Relaxed structures from a DFT study of SiMe4 adsorbed on a free monolayer of h-BN

They can include metastable forms and reference structures, such as a clean host or a free molecule. Learned potentials proposed many of the starting structures, and made any amorphous part.

A slab (B25C4H12N25Si), relaxed in r2SCAN+rVV10 with the first atom held:
67
Lattice="12.5026 0 0 -6.2513 10.8276 0 0 0 21" pbc="T T F"
B 0 1.444 5.028
N 1.25 0.723 5.034
N 3.751 0.723 5.034
N 6.251 0.723 5.033
N 8.752 0.723 5.031
N 11.252 0.723 5.033
B 2.501 1.444 5.032
B 5.001 1.444 5.034
B 7.501 1.444 5.03
B 10.002 1.444 5.026
N 0 2.888 5.013
N 2.5 2.888 5.026
N 5.001 2.888 5.034
N 7.501 2.888 5.023
N 10.002 2.888 5.01
B -1.25 3.609 5.008
B 1.251 3.609 5.014
B 3.751 3.61 5.031
B 6.251 3.61 5.029
B 8.751 3.609 5.011
N -1.25 5.054 5.006
N 1.25 5.053 5.007
N 3.751 5.054 5.03
N 6.251 5.054 5.029
N 8.752 5.053 5.004
B -2.501 5.776 5.001
B 0 5.776 5.003
B 2.501 5.775 5.022
B 5.001 5.775 5.033
B 7.501 5.775 5.02
N -2.501 7.219 5.001
N 0 7.219 5.003
N 2.5 7.219 5.028
N 5.001 7.219 5.036
N 7.501 7.219 5.026
B -3.751 7.941 5.019
B -1.25 7.942 5.006
B 1.25 7.941 5.021
B 3.751 7.941 5.035
B 6.251 7.941 5.035
N -3.751 9.384 5.029
N -1.25 9.385 5.019
N 1.25 9.384 5.029
N 3.751 9.384 5.038
N 6.251 9.384 5.038
B -5.001 10.106 5.035
B -2.501 10.107 5.028
B 0 10.107 5.028
B 2.5 10.106 5.034
B 5.001 10.106 5.038
H 0.28 4.228 7.57
H 9.684 4.226 7.565
H -1.269 6.918 7.551
C -1.272 6.899 8.643
C 0.257 4.25 8.662
C 9.703 4.25 8.657
H 0.29 3.216 9.014
H 9.669 3.216 9.01
H 1.171 4.745 9.001
H 8.788 4.746 8.991
H -2.155 7.447 8.98
H -0.39 7.447 8.985
Si -1.272 5.137 9.281
C -1.276 5.15 11.154
H -2.159 5.661 11.545
H -0.396 5.663 11.549
H -1.276 4.135 11.558

A slab (B25C4H12N25Si), relaxed in r2SCAN+rVV10 with the first atom held:
67
Lattice="12.5026 0 0 -6.2513 10.8276 0 0 0 21" pbc="T T F"
B 0 1.444 5.028
N 1.25 0.722 5.024
N 3.751 0.722 4.998
N 6.251 0.722 4.998
N 8.752 0.722 4.999
N 11.252 0.722 5.025
B 2.5 1.444 5.016
B 5.001 1.445 5.003
B 7.502 1.445 5.003
B 10.002 1.444 5.017
N 0 2.888 5.029
N 2.501 2.888 5.024
N 5.001 2.888 5.018
N 7.502 2.888 5.019
N 10.002 2.888 5.025
B -1.25 3.609 5.028
B 1.25 3.609 5.027
B 3.751 3.61 5.025
B 6.251 3.61 5.025
B 8.752 3.609 5.026
N -1.25 5.053 5.025
N 1.25 5.053 5.025
N 3.751 5.053 5.031
N 6.251 5.053 5.034
N 8.752 5.053 5.031
B -2.5 5.775 5.026
B 0 5.775 5.019
B 2.5 5.775 5.026
B 5.001 5.775 5.033
B 7.502 5.775 5.033
N -2.5 7.219 5.019
N 0 7.219 5.005
N 2.501 7.219 5.02
N 5.001 7.219 5.033
N 7.502 7.219 5.032
B -3.751 7.941 5.024
B -1.25 7.94 5.008
B 1.251 7.94 5.008
B 3.751 7.941 5.025
B 6.251 7.941 5.032
N -3.751 9.384 5.017
N -1.25 9.384 5.001
N 1.25 9.384 5.001
N 3.751 9.384 5.019
N 6.251 9.384 5.029
B -5.001 10.106 5.024
B -2.501 10.106 5.005
B 0 10.106 4.997
B 2.501 10.106 5.005
B 5.001 10.106 5.025
H 4.77 0.335 7.566
H 7.885 0.352 7.581
H 0.088 8.493 7.571
C 4.787 0.319 8.659
C 7.847 0.348 8.673
C 0.088 8.517 8.663
H 4.736 1.354 9.004
H 7.864 1.389 9.006
H -0.79 7.962 9.003
H 0.975 7.977 9.004
H -2.374 10.64 8.993
H 2.512 10.699 9.032
Si 0.071 10.281 9.292
C 0.067 10.283 11.165
H 6.306 0.473 11.561
H -0.81 9.764 11.561
H 0.953 9.784 11.564
